Relaxed surfaces of HfTa2C2 (R-3m)

Miller indices refer to the conventional cell with roughly a = 3.2 Å, c = 23.0 Å. A slab's termination, or an adsorbate's site, needn't be the most stable one. Unless it was free, the lattice is the bulk crystal's, which may come from another functional.

A (01-15) slab (12 C, 6 Hf and 12 Ta atoms), relaxed in r2SCAN:
30
Lattice="3.1746 0 0 1.5873 8.873 0 0 0 27.2391" pbc="T T F"
C 3.174 4.891 7.6
C 3.174 1.503 7.721
Ta 1.586 6.309 7.68
Hf 1.587 3.204 7.756
Ta 1.587 0.085 8.036
Ta 3.172 4.918 9.887
C 1.587 3.428 9.99
C 1.587 0.097 10.15
Hf 3.174 1.786 10.112
Ta 1.589 7.452 10.334
Ta 1.586 3.512 12.203
Hf 1.587 0.349 12.442
C 3.174 2.018 12.374
C 1.587 7.546 12.504
Ta 3.177 6.054 12.689
Ta 3.173 2.108 14.55
C 1.587 0.615 14.735
Hf 1.587 7.812 14.797
C 3.175 6.143 14.865
Ta 1.589 4.649 15.036
Ta 1.585 0.71 16.905
Hf 3.175 6.375 17.128
C 1.587 8.065 17.09
C 1.588 4.734 17.249
Ta 3.177 3.243 17.352
Ta 1.587 8.077 19.203
Hf 1.588 4.958 19.483
C 3.175 6.659 19.518
Ta 1.589 1.852 19.559
C 3.175 3.27 19.639

A (01-18) slab (12 C, 6 Hf and 12 Ta atoms), relaxed in r2SCAN:
30
Lattice="3.1746 0 0 0 10.5586 0 0 0 25.8465" pbc="T T F"
C 1.587 5.06 7.626
Ta 0 3.644 7.658
Hf 0 6.757 8.018
C 1.587 8.43 8.204
Ta 0 9.804 8.592
Ta 1.587 1.654 9.485
C 0 3.189 9.654
Hf 1.587 4.849 9.998
C 0 6.479 10.24
Ta 1.587 7.945 10.464
Ta 0 10.325 11.469
C 1.587 1.265 11.609
Hf 0 2.913 11.929
C 1.587 4.56 12.253
Ta 0 6.06 12.409
Ta 1.587 8.435 13.438
C 0 9.935 13.593
Hf 1.587 1.023 13.917
C 0 2.671 14.238
Ta 1.587 4.17 14.378
Ta 0 6.55 15.382
C 1.587 8.016 15.607
Hf 0 9.646 15.849
C 1.587 0.747 16.193
Ta 0 2.282 16.361
Ta 1.587 4.69 17.254
C 0 6.065 17.642
Hf 1.587 7.738 17.828
Ta 1.587 0.292 18.189
C 0 9.435 18.22

A (0001) slab (4 C, 2 Hf and 4 Ta atoms), relaxed in r2SCAN:
10
Lattice="3.1746 0 0 -1.5873 2.7493 0 0 0 27.7716" pbc="T T F"
Ta 0 0 7.564
C 1.587 0.916 8.653
Hf 0 1.833 10.094
C 0 0 11.499
Ta 1.587 0.916 12.66
Ta 0 1.833 15.111
C 0 0 16.272
Hf 1.587 0.916 17.678
C 0 1.833 19.119
Ta 0 0 20.208

A (0 1 -1 11) slab (14 C, 7 Hf and 14 Ta atoms), relaxed in r2SCAN:
35
Lattice="3.1746 0 0 1.5873 12.6236 0 0 0 26.8537" pbc="T T F"
Ta 3.175 3.099 7.659
C 1.587 4.483 7.855
Hf 3.175 6.077 8.513
C 1.587 7.686 8.972
Ta 1.587 0.814 9.231
C 3.175 2.236 9.558
Ta 3.175 8.988 9.552
Hf 1.587 3.854 10.154
C 3.175 5.436 10.66
Ta 1.587 11.215 10.816
Ta 1.587 6.844 11.112
C 1.587 0.057 11.186
Hf 3.175 1.646 11.788
C 1.587 3.217 12.35
Ta 3.175 9.033 12.471
Ta 3.175 4.668 12.726
C 1.587 10.501 12.846
Hf 3.175 12.074 13.427
C 3.175 1.024 14.008
Ta 1.587 6.857 14.128
Ta 1.587 2.492 14.383
C 3.175 8.308 14.504
Hf 1.587 9.879 15.066
Ta 3.175 4.68 15.742
C 3.175 11.468 15.668
Ta 3.175 0.31 16.037
C 1.587 6.089 16.193
Hf 3.175 7.671 16.699
Ta 1.587 2.536 17.302
C 1.587 9.289 17.296
Ta 3.175 10.711 17.623
C 3.175 3.839 17.881
Hf 1.587 5.448 18.341
C 3.175 7.042 18.998
Ta 1.587 8.426 19.195
